Relaxed structures: P4/mbm Nb3Si2(110) on P63/mmc Ta2GaC(0001)

3 cells of Nb3Si2(110) on 12 of Ta2GaC(0001), with [1-10] along [1-210]; the film is strained by +2.2% and −2.2% in the plane and +0.2% along its normal. The learned potential PET-MAD placed the film on the substrate, for up to three pairs of terminations. DFT then relaxed up to 6 Å on each side of the interface, with the rest of the substrate held and the rest of the film rigid, and the same atoms of each slab alone.

The interface (24 C, 24 Ga, 54 Nb, 36 Si and 48 Ta atoms), relaxed in r2SCAN+rVV10:
186
Lattice="-4.6449 -8.0451 0 9.2897 -5.3634 0 0 0 40.32" pbc="T T F"
Ga 4.647 -11.621 7.069
Ga 0.002 -8.939 7.069
Ga 3.099 -8.939 7.069
Ga 6.195 -8.939 7.069
Ga -1.546 -6.258 7.069
Ga 1.55 -6.258 7.069
Ga 4.647 -6.258 7.069
Ga 7.744 -6.258 7.069
Ga 0.002 -3.576 7.069
Ga 3.099 -3.576 7.069
Ga 6.195 -3.576 7.069
Ga 1.55 -0.894 7.069
Ta 3.098 -12.51 9.194
Ta -1.547 -9.828 9.194
Ta 1.55 -9.828 9.194
Ta 4.646 -9.828 9.194
Ta -3.095 -7.147 9.194
Ta 0.001 -7.147 9.194
Ta 3.098 -7.147 9.194
Ta 6.195 -7.147 9.194
Ta -1.547 -4.465 9.194
Ta 1.55 -4.465 9.194
Ta 4.646 -4.465 9.194
Ta 0.001 -1.783 9.194
C 0.002 -10.723 10.43
C 3.099 -10.723 10.43
C -4.643 -8.042 10.43
C -1.546 -8.042 10.43
C 1.55 -8.042 10.43
C 4.647 -8.042 10.43
C -3.095 -5.36 10.43
C 0.002 -5.36 10.43
C 3.099 -5.36 10.43
C 6.195 -5.36 10.43
C -1.546 -2.678 10.43
C 1.55 -2.678 10.43
Ta 1.548 -11.617 11.688
Ta 4.645 -11.617 11.688
Ta -3.097 -8.935 11.688
Ta 0 -8.935 11.688
Ta 3.097 -8.935 11.688
Ta 6.193 -8.935 11.688
Ta -1.548 -6.253 11.688
Ta 1.548 -6.253 11.688
Ta 4.645 -6.253 11.688
Ta 7.742 -6.253 11.688
Ta 0 -3.571 11.688
Ta 3.097 -3.571 11.688
Ga 1.548 -9.833 13.841
Ga 4.645 -9.833 13.841
Ga -3.097 -7.151 13.841
Ga 0 -7.151 13.841
Ga 3.097 -7.151 13.841
Ga 6.193 -7.151 13.841
Ga -1.548 -4.47 13.841
Ga 1.548 -4.47 13.841
Ga 4.645 -4.47 13.841
Ga 7.741 -4.47 13.841
Ga 0 -1.788 13.841
Ga 3.097 -1.788 13.841
Ta 4.668 -11.636 15.972
Ta 3.103 -8.952 15.952
Ta -0.01 -8.939 15.988
Ta 6.221 -8.93 15.987
Ta -1.522 -6.257 16.009
Ta 7.747 -6.268 16.023
Ta 1.543 -6.236 15.99
Ta 4.662 -6.241 15.994
Ta 0.018 -3.572 16.049
Ta 3.077 -3.574 16.016
Ta 6.183 -3.579 15.984
Ta 1.541 -0.921 16.016
C 3.126 -10.753 17.172
C 0.004 -10.699 17.224
C 1.534 -8.076 17.185
C 4.695 -8.052 17.173
C -1.573 -8.031 17.235
C 6.154 -5.37 17.247
C -3.066 -5.318 17.196
C 3.074 -5.345 17.238
C -0.017 -0.044 17.243
C 7.742 -8.037 17.261
C 0.039 -5.377 17.278
C 1.567 -2.709 17.308
Ta 3.126 -7.192 18.307
Ta 1.614 -9.877 18.445
Ta 4.646 -9.827 18.421
Ta -3.194 -7.079 18.403
Ta 7.721 -4.485 18.427
Ta -1.536 -9.791 18.486
Ta 0.002 -7.188 18.473
Ta -1.533 -4.478 18.489
Ta 4.614 -4.418 18.466
Ta 6.161 -7.14 18.563
Ta 1.551 -4.524 18.614
Ta 0.038 -1.812 18.568
Si 4.418 -6.165 20.308
Si 7.69 -8.097 20.361
Si 1.767 -6.851 20.392
Nb 3.713 -11.186 20.799
Nb 0.451 -9.26 20.802
Nb -2.555 -7.852 20.833
Nb 6.29 -10.053 21.147
Nb 3.614 -8.454 21.084
Nb -0.393 -6.13 21.245
Nb 8.655 -5.885 21.193
Nb 5.72 -4.139 21.178
Nb 2.518 -2.506 21.243
Nb 6.056 -7.067 22.136
Nb 2.87 -5.253 22.147
Nb -0.128 -3.43 22.205
Si 2.125 -10.166 22.513
Si 5.269 -12.05 22.571
Si -0.981 -8.432 22.603
Si 3.857 -7.232 23.637
Nb 4.501 -9.737 23.746
Si 6.969 -9.01 23.662
Nb 1.375 -7.926 23.731
Si 8.146 -6.927 23.711
Si 0.738 -5.434 23.676
Si 5.051 -5.158 23.669
Nb 7.519 -4.435 23.712
Si 1.974 -3.369 23.708
Nb -1.75 -6.149 23.807
Nb 4.45 -2.666 23.752
Nb 1.322 -0.887 23.81
Si 5.205 -12.008 24.941
Si 2.137 -10.204 24.907
Si -0.955 -8.429 24.945
Nb 5.998 -7.081 25.347
Nb 2.91 -5.299 25.357
Nb -0.191 -3.516 25.361
Nb 6.391 -9.99 26.084
Nb 3.295 -8.203 26.084
Nb 0.198 -6.415 26.084
Nb 8.712 -5.967 26.085
Nb 5.616 -4.179 26.085
Nb 2.519 -2.392 26.085
Nb 3.68 -11.106 26.824
Nb 0.583 -9.319 26.824
Nb -2.514 -7.531 26.824
Si 7.552 -7.978 27.259
Si 4.455 -6.19 27.259
Si 1.359 -4.402 27.259
Si 4.636 -13.01 28.466
Si 1.539 -11.222 28.466
Si 5.821 -10.99 28.465
Si -1.557 -9.434 28.466
Si 2.725 -9.202 28.465
Nb 5.208 -8.462 28.465
Si -0.372 -7.415 28.465
Nb 2.112 -6.674 28.465
Nb 6.798 -5.707 28.468
Nb -0.985 -4.886 28.465
Nb 3.702 -3.92 28.468
Nb 0.605 -2.132 28.468
Si 7.551 -7.979 29.668
Si 4.454 -6.191 29.668
Si 1.358 -4.403 29.668
Nb 3.682 -11.104 30.063
Nb 0.585 -9.316 30.063
Nb -2.512 -7.529 30.063
Nb 6.389 -9.991 30.828
Nb 3.292 -8.203 30.828
Nb 0.195 -6.416 30.828
Nb 8.713 -5.966 30.828
Nb 5.617 -4.178 30.828
Nb 2.52 -2.39 30.828
Nb 6.003 -7.087 31.606
Nb 2.906 -5.299 31.606
Nb -0.19 -3.511 31.606
Si 5.228 -12.001 32.102
Si 2.131 -10.213 32.102
Si -0.965 -8.425 32.102
Nb 4.506 -9.675 32.922
Nb 1.409 -7.887 32.922
Nb -1.687 -6.1 32.922
Nb 7.499 -4.494 32.922
Nb 4.402 -2.706 32.922
Nb 1.305 -0.918 32.922
Si 6.963 -8.996 33.316
Si 3.866 -7.208 33.316
Si 8.141 -6.959 33.312
Si 0.77 -5.421 33.316
Si 5.044 -5.172 33.312
Si 1.948 -3.384 33.312

The strained slab of P4/mbm Nb3Si2(110) alone (54 Nb and 36 Si atoms), relaxed in r2SCAN+rVV10:
90
Lattice="-4.6449 -8.0451 0 9.2897 -5.3634 0 0 0 26.88" pbc="T T F"
Si 2.108 -6.824 6.683
Si 4.396 -6.148 7.004
Si 7.665 -8.057 7.053
Nb 3.693 -11.161 7.646
Nb 0.618 -9.248 7.641
Nb -2.48 -7.583 7.67
Nb 6.4 -10.062 8.094
Nb 8.769 -5.944 8.092
Nb 5.62 -4.129 8.069
Nb 3.457 -8.374 8.18
Nb 0.109 -6.362 8.152
Nb 2.578 -2.348 8.162
Nb 6.011 -7.082 8.908
Nb 2.885 -5.292 8.976
Nb -0.183 -3.497 9.021
Si 5.252 -12.018 9.373
Si 2.13 -10.243 9.359
Si -0.929 -8.418 9.389
Si 6.963 -9.015 10.509
Si 3.876 -7.226 10.52
Si 8.168 -6.943 10.512
Si 0.773 -5.446 10.529
Si 5.065 -5.156 10.49
Si 1.966 -3.373 10.524
Nb 4.432 -2.66 10.547
Nb 4.494 -9.741 10.583
Nb 1.398 -7.953 10.573
Nb -1.706 -6.158 10.601
Nb 7.541 -4.455 10.563
Nb 1.363 -0.879 10.573
Si 2.141 -10.225 11.748
Si 5.237 -12.016 11.754
Si -0.948 -8.437 11.761
Nb 6.021 -7.087 12.171
Nb 2.929 -5.305 12.183
Nb -0.176 -3.508 12.197
Nb 6.404 -10.001 12.915
Nb 3.308 -8.213 12.915
Nb 0.211 -6.425 12.915
Nb 8.726 -5.978 12.917
Nb 5.629 -4.19 12.917
Nb 2.532 -2.402 12.917
Nb 3.693 -11.117 13.655
Nb 0.596 -9.329 13.655
Nb -2.501 -7.541 13.655
Si 7.565 -7.988 14.09
Si 4.468 -6.2 14.09
Si 1.372 -4.413 14.09
Si 4.649 -13.02 15.297
Si 1.552 -11.233 15.297
Si 5.835 -11.001 15.297
Si -1.544 -9.445 15.297
Si 2.738 -9.213 15.297
Nb 5.221 -8.472 15.297
Si -0.359 -7.425 15.297
Nb 2.125 -6.684 15.297
Nb 6.811 -5.718 15.299
Nb -0.972 -4.897 15.297
Nb 3.715 -3.93 15.299
Nb 0.618 -2.142 15.299
Si 7.564 -7.989 16.5
Si 4.467 -6.201 16.5
Si 1.371 -4.413 16.5
Nb 3.695 -11.115 16.895
Nb 0.598 -9.327 16.895
Nb -2.499 -7.539 16.895
Nb 6.402 -10.002 17.659
Nb 3.305 -8.214 17.659
Nb 0.208 -6.426 17.659
Nb 8.726 -5.976 17.66
Nb 5.63 -4.189 17.66
Nb 2.533 -2.401 17.66
Nb 6.016 -7.097 18.438
Nb 2.919 -5.309 18.438
Nb -0.177 -3.522 18.438
Si 5.241 -12.011 18.934
Si 2.144 -10.224 18.934
Si -0.952 -8.436 18.934
Nb 4.519 -9.686 19.754
Nb 1.422 -7.898 19.754
Nb -1.674 -6.11 19.754
Nb 7.512 -4.504 19.754
Nb 4.415 -2.717 19.754
Nb 1.319 -0.929 19.754
Si 6.976 -9.007 20.148
Si 3.879 -7.219 20.148
Si 8.154 -6.97 20.143
Si 0.783 -5.431 20.148
Si 5.057 -5.182 20.143
Si 1.961 -3.394 20.143

The interface (24 C, 24 Ga, 54 Nb, 36 Si and 48 Ta atoms), relaxed in r2SCAN+rVV10:
186
Lattice="-4.6449 -8.0451 0 9.2897 -5.3634 0 0 0 40.32" pbc="T T F"
Ga 4.647 -11.621 6.846
Ga 0.002 -8.939 6.846
Ga 3.099 -8.939 6.846
Ga 6.195 -8.939 6.846
Ga -1.546 -6.258 6.846
Ga 1.55 -6.258 6.846
Ga 4.647 -6.258 6.846
Ga 7.744 -6.258 6.846
Ga 0.002 -3.576 6.846
Ga 3.099 -3.576 6.846
Ga 6.195 -3.576 6.846
Ga 1.55 -0.894 6.846
Ta 3.098 -12.51 8.972
Ta -1.547 -9.828 8.972
Ta 1.55 -9.828 8.972
Ta 4.646 -9.828 8.972
Ta -3.095 -7.147 8.972
Ta 0.001 -7.147 8.972
Ta 3.098 -7.147 8.972
Ta 6.195 -7.147 8.972
Ta -1.547 -4.465 8.972
Ta 1.55 -4.465 8.972
Ta 4.646 -4.465 8.972
Ta 0.001 -1.783 8.972
C 0.002 -10.723 10.208
C 3.099 -10.723 10.208
C -4.643 -8.042 10.208
C -1.546 -8.042 10.208
C 1.55 -8.042 10.208
C 4.647 -8.042 10.208
C -3.095 -5.36 10.208
C 0.002 -5.36 10.208
C 3.099 -5.36 10.208
C 6.195 -5.36 10.208
C -1.546 -2.678 10.208
C 1.55 -2.678 10.208
Ta 1.548 -11.617 11.465
Ta 4.645 -11.617 11.465
Ta -3.097 -8.935 11.465
Ta 0 -8.935 11.465
Ta 3.097 -8.935 11.465
Ta 6.193 -8.935 11.465
Ta -1.548 -6.253 11.465
Ta 1.548 -6.253 11.465
Ta 4.645 -6.253 11.465
Ta 7.742 -6.253 11.465
Ta 0 -3.571 11.465
Ta 3.097 -3.571 11.465
Ga 1.548 -9.833 13.618
Ga 4.645 -9.833 13.618
Ga -3.097 -7.151 13.618
Ga 0 -7.151 13.618
Ga 3.097 -7.151 13.618
Ga 6.193 -7.151 13.618
Ga -1.548 -4.47 13.618
Ga 1.548 -4.47 13.618
Ga 4.645 -4.47 13.618
Ga 7.741 -4.47 13.618
Ga 0 -1.788 13.618
Ga 3.097 -1.788 13.618
Ta 1.546 -6.268 15.745
Ta 4.654 -6.253 15.746
Ta 1.55 -11.614 15.775
Ta 4.657 -11.616 15.785
Ta 3.108 -8.962 15.763
Ta -0.013 -8.943 15.757
Ta 6.209 -8.95 15.799
Ta 7.763 -6.255 15.784
Ta -1.538 -6.241 15.788
Ta -0.021 -3.592 15.8
Ta 3.088 -3.574 15.759
Ta 1.557 -0.906 15.778
C 3.11 -10.747 17.034
C 6.192 -10.686 17.046
C -4.62 -8.053 17.013
C 1.536 -8.092 16.954
C -1.519 -8.034 17.005
C 4.635 -8.034 16.998
C -0.011 -5.372 17.039
C 3.136 -5.367 16.964
C 6.199 -5.33 16.965
C -1.557 -2.709 17.046
C 1.532 -2.695 17.032
C 4.595 -2.695 17.003
Ta 1.517 -9.863 18.214
Ta 3.053 -7.181 18.175
Ta -3.069 -7.111 18.199
Ta 6.162 -7.09 18.18
Ta 1.599 -4.511 18.188
Ta -0.033 -1.819 18.249
Ta 3.12 -12.524 18.259
Ta -1.57 -9.809 18.254
Ta 4.624 -9.78 18.291
Ta 0.053 -7.162 18.265
Ta 4.637 -4.5 18.266
Ta -1.572 -4.508 18.428
Si 3.01 -3.675 20.349
Si 2.566 -11.334 20.445
Si -0.238 -9.674 20.426
Si 6.212 -5.521 20.366
Si -3.6 -8.098 20.456
Nb 5.158 -10.943 20.744
Nb 2.163 -8.832 20.712
Nb 6.774 -8.076 20.705
Nb -1.188 -7.222 20.73
Nb 3.717 -6.204 20.689
Nb 0.487 -4.414 20.714
Si -0.114 -1.967 20.757
Si 1.262 -6.675 21.644
Si 4.462 -8.543 21.66
Si -1.82 -4.95 21.669
Nb 8.225 -5.349 22.22
Nb 5.175 -3.574 22.204
Nb 2.131 -1.82 22.214
Nb 5.569 -6.497 22.849
Nb 3.219 -10.499 22.889
Nb 0.169 -8.734 22.879
Nb -2.963 -6.969 22.886
Nb 2.46 -4.703 22.852
Nb -0.659 -2.969 22.971
Nb 2.857 -7.595 23.622
Nb 5.933 -9.421 23.658
Nb -0.252 -5.844 23.658
Si 6.702 -4.482 24.078
Si 3.634 -2.708 24.076
Si 0.52 -0.927 24.062
Nb 4.414 -12.057 25.275
Nb 1.317 -10.269 25.275
Si 3.8 -9.526 25.273
Nb -1.779 -8.481 25.275
Si 0.703 -7.738 25.273
Si 4.985 -7.507 25.272
Nb 7.469 -6.766 25.272
Si -2.393 -5.951 25.273
Si 1.889 -5.719 25.272
Nb 4.372 -4.978 25.272
Si -1.208 -3.931 25.272
Nb 1.275 -3.19 25.272
Si 6.715 -4.495 26.482
Si 3.618 -2.707 26.482
Si 0.521 -0.919 26.482
Nb 5.942 -9.411 26.915
Nb 2.845 -7.624 26.915
Nb -0.252 -5.836 26.915
Nb 3.233 -10.529 27.654
Nb 0.136 -8.741 27.654
Nb -2.961 -6.954 27.654
Nb 5.554 -6.506 27.655
Nb 2.457 -4.718 27.655
Nb -0.639 -2.93 27.655
Nb 8.263 -5.388 28.373
Nb 5.166 -3.6 28.373
Nb 2.07 -1.812 28.373
Si 4.394 -8.518 28.803
Si 1.297 -6.73 28.803
Si -1.8 -4.942 28.803
Si 2.669 -11.502 30.042
Nb 5.15 -10.784 29.977
Si -0.427 -9.714 30.042
Nb 2.054 -8.996 29.977
Nb 6.736 -8.039 29.976
Si -3.524 -7.926 30.042
Nb -1.043 -7.208 29.977
Nb 3.64 -6.251 29.976
Si 6.117 -5.532 30.042
Nb 0.543 -4.464 29.976
Si 3.02 -3.744 30.042
Si -0.076 -1.957 30.042
Si 4.395 -8.517 31.166
Si 1.299 -6.729 31.166
Si -1.798 -4.941 31.166
Nb 8.264 -5.387 31.567
Nb 5.167 -3.599 31.567
Nb 2.071 -1.812 31.567
Nb 3.257 -10.491 32.432
Nb 0.16 -8.703 32.432
Nb -2.936 -6.915 32.432
Nb 5.534 -6.542 32.431
Nb 2.438 -4.754 32.431
Nb -0.659 -2.966 32.431
Nb 5.944 -9.411 32.908
Nb 2.847 -7.623 32.908
Nb -0.25 -5.835 32.908
Si 6.711 -4.489 33.503
Si 3.614 -2.702 33.503
Si 0.517 -0.914 33.503

The strained slab of P4/mbm Nb3Si2(110) alone (54 Nb and 36 Si atoms), relaxed in r2SCAN+rVV10:
90
Lattice="-4.6449 -8.0451 0 9.2897 -5.3634 0 0 0 26.88" pbc="T T F"
Si 2.626 -11.57 6.891
Si -0.471 -9.782 6.891
Si -3.567 -7.994 6.891
Si 6.117 -5.523 6.89
Si 3.021 -3.735 6.89
Si -0.076 -1.947 6.891
Nb 5.077 -10.901 7.311
Nb 1.98 -9.113 7.311
Nb 6.763 -7.98 7.311
Nb -1.116 -7.325 7.311
Nb 3.666 -6.192 7.311
Nb 0.57 -4.405 7.311
Si 4.371 -8.546 8.095
Si 1.275 -6.759 8.095
Si -1.822 -4.971 8.095
Nb 8.242 -5.418 8.647
Nb 5.146 -3.63 8.647
Nb 2.049 -1.842 8.647
Nb 3.216 -10.549 9.362
Nb 0.119 -8.761 9.362
Nb -2.977 -6.973 9.362
Nb 5.527 -6.544 9.361
Nb 2.431 -4.757 9.361
Nb -0.666 -2.969 9.361
Nb 5.919 -9.441 10.145
Nb 2.823 -7.653 10.145
Nb -0.274 -5.865 10.145
Si 6.694 -4.524 10.532
Si 3.598 -2.736 10.532
Si 0.501 -0.948 10.532
Si 4.964 -7.536 11.749
Nb 7.447 -6.796 11.749
Si 1.867 -5.748 11.749
Nb 4.351 -5.008 11.749
Si -1.229 -3.96 11.749
Nb 1.254 -3.22 11.749
Nb 4.392 -12.086 11.752
Nb 1.296 -10.298 11.752
Si 3.778 -9.556 11.75
Nb -1.801 -8.511 11.752
Si 0.682 -7.768 11.75
Si -2.415 -5.98 11.75
Si 6.693 -4.525 12.959
Si 3.597 -2.737 12.959
Si 0.5 -0.949 12.959
Nb 5.92 -9.441 13.392
Nb 2.824 -7.653 13.392
Nb -0.273 -5.865 13.392
Nb 3.211 -10.559 14.131
Nb 0.115 -8.771 14.131
Nb -2.982 -6.983 14.131
Nb 5.532 -6.536 14.132
Nb 2.436 -4.748 14.132
Nb -0.661 -2.96 14.132
Nb 8.241 -5.417 14.85
Nb 5.145 -3.629 14.85
Nb 2.048 -1.841 14.85
Si 4.372 -8.547 15.28
Si 1.276 -6.76 15.28
Si -1.821 -4.972 15.28
Si 2.648 -11.531 16.519
Nb 5.129 -10.813 16.454
Si -0.449 -9.743 16.519
Nb 2.032 -9.025 16.454
Nb 6.715 -8.069 16.453
Si -3.545 -7.955 16.519
Nb -1.065 -7.238 16.454
Nb 3.618 -6.281 16.453
Si 6.096 -5.562 16.519
Nb 0.522 -4.493 16.453
Si 2.999 -3.774 16.519
Si -0.098 -1.986 16.519
Si 4.374 -8.546 17.643
Si 1.277 -6.759 17.643
Si -1.819 -4.971 17.643
Nb 8.242 -5.417 18.044
Nb 5.146 -3.629 18.044
Nb 2.049 -1.841 18.044
Nb 3.235 -10.52 18.909
Nb 0.139 -8.732 18.909
Nb -2.958 -6.945 18.909
Nb 5.513 -6.572 18.908
Nb 2.416 -4.784 18.908
Nb -0.681 -2.996 18.908
Nb 5.922 -9.44 19.385
Nb 2.825 -7.652 19.385
Nb -0.271 -5.865 19.385
Si 6.689 -4.519 19.98
Si 3.592 -2.731 19.98
Si 0.496 -0.944 19.98

The interface (24 C, 24 Ga, 54 Nb, 36 Si and 48 Ta atoms), relaxed in r2SCAN+rVV10:
186
Lattice="-4.6449 -8.0451 0 9.2897 -5.3634 0 0 0 40.32" pbc="T T F"
Ga 4.647 -11.621 6.712
Ga 0.002 -8.939 6.712
Ga 3.099 -8.939 6.712
Ga 6.195 -8.939 6.712
Ga -1.546 -6.258 6.712
Ga 1.55 -6.258 6.712
Ga 4.647 -6.258 6.712
Ga 7.744 -6.258 6.712
Ga 0.002 -3.576 6.712
Ga 3.099 -3.576 6.712
Ga 6.195 -3.576 6.712
Ga 1.55 -0.894 6.712
Ta 3.098 -12.51 8.837
Ta -1.547 -9.828 8.837
Ta 1.55 -9.828 8.837
Ta 4.646 -9.828 8.837
Ta -3.095 -7.147 8.837
Ta 0.001 -7.147 8.837
Ta 3.098 -7.147 8.837
Ta 6.195 -7.147 8.837
Ta -1.547 -4.465 8.837
Ta 1.55 -4.465 8.837
Ta 4.646 -4.465 8.837
Ta 0.001 -1.783 8.837
C 0.002 -10.723 10.073
C 3.099 -10.723 10.073
C -4.643 -8.042 10.073
C -1.546 -8.042 10.073
C 1.55 -8.042 10.073
C 4.647 -8.042 10.073
C -3.095 -5.36 10.073
C 0.002 -5.36 10.073
C 3.099 -5.36 10.073
C 6.195 -5.36 10.073
C -1.546 -2.678 10.073
C 1.55 -2.678 10.073
Ta 1.548 -11.617 11.331
Ta 4.645 -11.617 11.331
Ta -3.097 -8.935 11.331
Ta 0 -8.935 11.331
Ta 3.097 -8.935 11.331
Ta 6.193 -8.935 11.331
Ta -1.548 -6.253 11.331
Ta 1.548 -6.253 11.331
Ta 4.645 -6.253 11.331
Ta 7.742 -6.253 11.331
Ta 0 -3.571 11.331
Ta 3.097 -3.571 11.331
Ga 1.548 -9.833 13.484
Ga 4.645 -9.833 13.484
Ga -3.097 -7.151 13.484
Ga 0 -7.151 13.484
Ga 3.097 -7.151 13.484
Ga 6.193 -7.151 13.484
Ga -1.548 -4.47 13.484
Ga 1.548 -4.47 13.484
Ga 4.645 -4.47 13.484
Ga 7.741 -4.47 13.484
Ga 0 -1.788 13.484
Ga 3.097 -1.788 13.484
Ta 1.554 -11.599 15.596
Ta 4.686 -11.587 15.599
Ta 6.181 -8.918 15.648
Ta 7.743 -6.292 15.585
Ta 1.579 -0.917 15.615
Ta 0.011 -8.931 15.654
Ta 3.093 -8.897 15.67
Ta 1.547 -6.258 15.688
Ta 4.607 -6.266 15.655
Ta -1.529 -6.238 15.651
Ta 0.002 -3.604 15.659
Ta 3.097 -3.576 15.653
C 3.136 -10.706 16.84
C -1.527 -8.042 16.847
C 6.187 -5.375 16.786
C 0.042 -0.028 16.756
C 0.006 -10.698 16.871
C 6.218 -10.681 16.872
C 4.623 -7.994 16.937
C 3.085 -5.372 16.92
C -0.036 -5.344 16.938
C -1.558 -2.711 16.857
C 1.544 -2.705 16.881
C 1.557 -8.018 16.953
Ta 3.148 -12.541 17.921
Ta 1.597 -9.814 18.089
Ta 4.683 -9.786 18.125
Ta -3.12 -7.122 18.054
Ta -0.002 -7.123 18.139
Ta 6.224 -7.109 18.097
Ta 4.669 -4.439 18.064
Ta -0.032 -1.784 18.052
Ta 1.524 -4.466 18.16
Ta -1.584 -4.439 18.178
Ta 3.018 -1.774 18.16
Ta 3.101 -7.115 18.322
Si 4.409 -11.518 19.906
Si 0.011 -10.167 20.047
Si -1.528 -7.859 19.985
Si 4.94 -6.419 20.213
Nb 6.47 -4.138 20.221
Si 1.04 -3.018 20.385
Nb 0.663 -0.452 20.384
Si 7.513 -6.669 20.45
Nb 3.382 -4.331 20.484
Nb 3.505 -9.466 21.102
Nb 0.734 -7.789 21.143
Nb -2.632 -5.854 21.15
Nb 6.179 -8.533 21.694
Nb 0.087 -5.033 21.745
Nb -1.857 -9.466 21.845
Nb 3.113 -6.789 21.967
Nb 3.679 -12.503 22.131
Nb 0.83 -10.858 22.213
Nb -0.398 -2.223 22.637
Nb 5.722 -5.768 22.747
Nb 2.632 -4.04 22.929
Si 5.02 -10.512 23.045
Si -1.112 -7.096 22.984
Si 1.992 -8.817 23.149
Nb -3.51 -7.54 24.216
Si 6.751 -7.698 24.254
Si 7.936 -5.657 24.341
Nb -1.94 -4.833 24.323
Si 0.494 -4.095 24.303
Si 1.728 -1.998 24.279
Nb 2.68 -11.149 24.421
Nb -0.378 -9.367 24.401
Nb 4.273 -8.383 24.406
Nb 1.167 -6.595 24.388
Si 3.652 -5.906 24.387
Si 4.828 -3.867 24.406
Si 5.023 -10.664 25.538
Si 1.926 -8.877 25.538
Si -1.17 -7.089 25.538
Nb 5.796 -5.747 25.971
Nb 2.7 -3.959 25.971
Nb -0.397 -2.171 25.971
Nb 3.861 -12.675 26.71
Nb 0.765 -10.887 26.71
Nb -2.332 -9.099 26.71
Nb 6.183 -8.652 26.709
Nb 3.086 -6.864 26.709
Nb -0.01 -5.076 26.709
Nb 3.475 -9.77 27.449
Nb 0.379 -7.982 27.449
Nb -2.718 -6.195 27.449
Si 7.345 -6.64 27.884
Si 4.249 -4.852 27.884
Si 1.152 -3.064 27.884
Nb 4.995 -7.136 29.037
Nb 1.898 -5.348 29.037
Nb 6.591 -4.368 29.041
Nb -1.199 -3.56 29.037
Nb 3.494 -2.58 29.041
Nb 0.398 -0.792 29.041
Si 4.442 -11.668 29.079
Si 1.345 -9.881 29.079
Si 5.617 -9.635 29.114
Si -1.752 -8.093 29.079
Si 2.521 -7.847 29.114
Si -0.576 -6.059 29.114
Si 7.32 -6.685 30.239
Si 4.223 -4.897 30.239
Si 1.127 -3.109 30.239
Nb 3.492 -9.742 30.731
Nb 0.395 -7.954 30.731
Nb -2.701 -6.166 30.731
Nb 3.847 -12.7 31.392
Nb 0.75 -10.912 31.392
Nb -2.346 -9.124 31.392
Nb 6.17 -8.674 31.511
Nb 3.073 -6.886 31.511
Nb -0.024 -5.098 31.511
Nb 5.779 -5.776 32.036
Nb 2.682 -3.988 32.036
Nb -0.414 -2.201 32.036
Si 5.022 -10.672 32.765
Si 1.925 -8.884 32.765
Si -1.172 -7.096 32.765
Nb 2.554 -11.366 33.514
Nb -0.542 -9.579 33.514
Nb -3.639 -7.791 33.514
Si 7.806 -5.842 33.7
Si 4.71 -4.054 33.7
Si 1.613 -2.266 33.7

The strained slab of P4/mbm Nb3Si2(110) alone (54 Nb and 36 Si atoms), relaxed in r2SCAN+rVV10:
90
Lattice="-4.6449 -8.0451 0 9.2897 -5.3634 0 0 0 28" pbc="T T F"
Si 4.59 -11.417 6.984
Si 1.494 -9.63 6.984
Si -1.603 -7.842 6.984
Nb 6.742 -4.115 7.196
Nb 3.645 -2.327 7.196
Nb 0.549 -0.54 7.196
Si 7.385 -6.577 7.909
Si 4.288 -4.789 7.909
Si 1.192 -3.001 7.909
Nb 3.549 -9.646 8.661
Nb 0.452 -7.858 8.661
Nb -2.644 -6.07 8.661
Nb 6.24 -8.559 9.152
Nb 3.144 -6.772 9.152
Nb 0.047 -4.984 9.152
Nb 3.909 -12.597 9.298
Nb 0.813 -10.809 9.298
Nb -2.284 -9.022 9.298
Nb 5.8 -5.747 9.973
Nb 2.703 -3.959 9.973
Nb -0.393 -2.171 9.973
Si 5.083 -10.563 10.442
Si 1.987 -8.776 10.442
Si -1.11 -6.988 10.442
Nb 2.71 -11.098 11.644
Nb -0.386 -9.31 11.644
Si 6.774 -7.635 11.594
Nb -3.483 -7.522 11.644
Si 3.678 -5.847 11.594
Si 7.959 -5.583 11.619
Si 0.581 -4.059 11.594
Si 4.862 -3.796 11.619
Si 1.765 -2.008 11.619
Nb 4.3 -8.344 11.673
Nb 1.204 -6.556 11.673
Nb -1.893 -4.769 11.673
Si 5.049 -10.624 12.826
Si 1.953 -8.836 12.826
Si -1.144 -7.048 12.826
Nb 5.823 -5.706 13.259
Nb 2.726 -3.918 13.259
Nb -0.37 -2.131 13.259
Nb 3.888 -12.634 13.999
Nb 0.791 -10.847 13.999
Nb -2.305 -9.059 13.999
Nb 6.209 -8.611 13.998
Nb 3.113 -6.823 13.998
Nb 0.016 -5.036 13.998
Nb 3.502 -9.73 14.738
Nb 0.405 -7.942 14.738
Nb -2.691 -6.154 14.738
Si 7.372 -6.6 15.172
Si 4.275 -4.812 15.172
Si 1.178 -3.024 15.172
Nb 5.021 -7.096 16.326
Nb 1.925 -5.308 16.326
Nb 6.617 -4.327 16.329
Nb -1.172 -3.52 16.326
Nb 3.521 -2.54 16.329
Nb 0.424 -0.752 16.329
Si 4.468 -11.628 16.368
Si 1.372 -9.84 16.368
Si 5.644 -9.594 16.403
Si -1.725 -8.052 16.368
Si 2.547 -7.807 16.403
Si -0.549 -6.019 16.403
Si 7.346 -6.644 17.527
Si 4.25 -4.856 17.527
Si 1.153 -3.068 17.527
Nb 3.518 -9.701 18.019
Nb 0.422 -7.913 18.019
Nb -2.675 -6.125 18.019
Nb 3.873 -12.66 18.681
Nb 0.777 -10.872 18.681
Nb -2.32 -9.084 18.681
Nb 6.196 -8.633 18.799
Nb 3.099 -6.846 18.799
Nb 0.003 -5.058 18.799
Nb 5.805 -5.736 19.325
Nb 2.709 -3.948 19.325
Nb -0.388 -2.16 19.325
Si 5.048 -10.631 20.054
Si 1.952 -8.844 20.054
Si -1.145 -7.056 20.054
Nb 2.581 -11.326 20.803
Nb -0.516 -9.538 20.803
Nb -3.612 -7.75 20.803
Si 7.833 -5.801 20.989
Si 4.736 -4.013 20.989
Si 1.64 -2.226 20.989
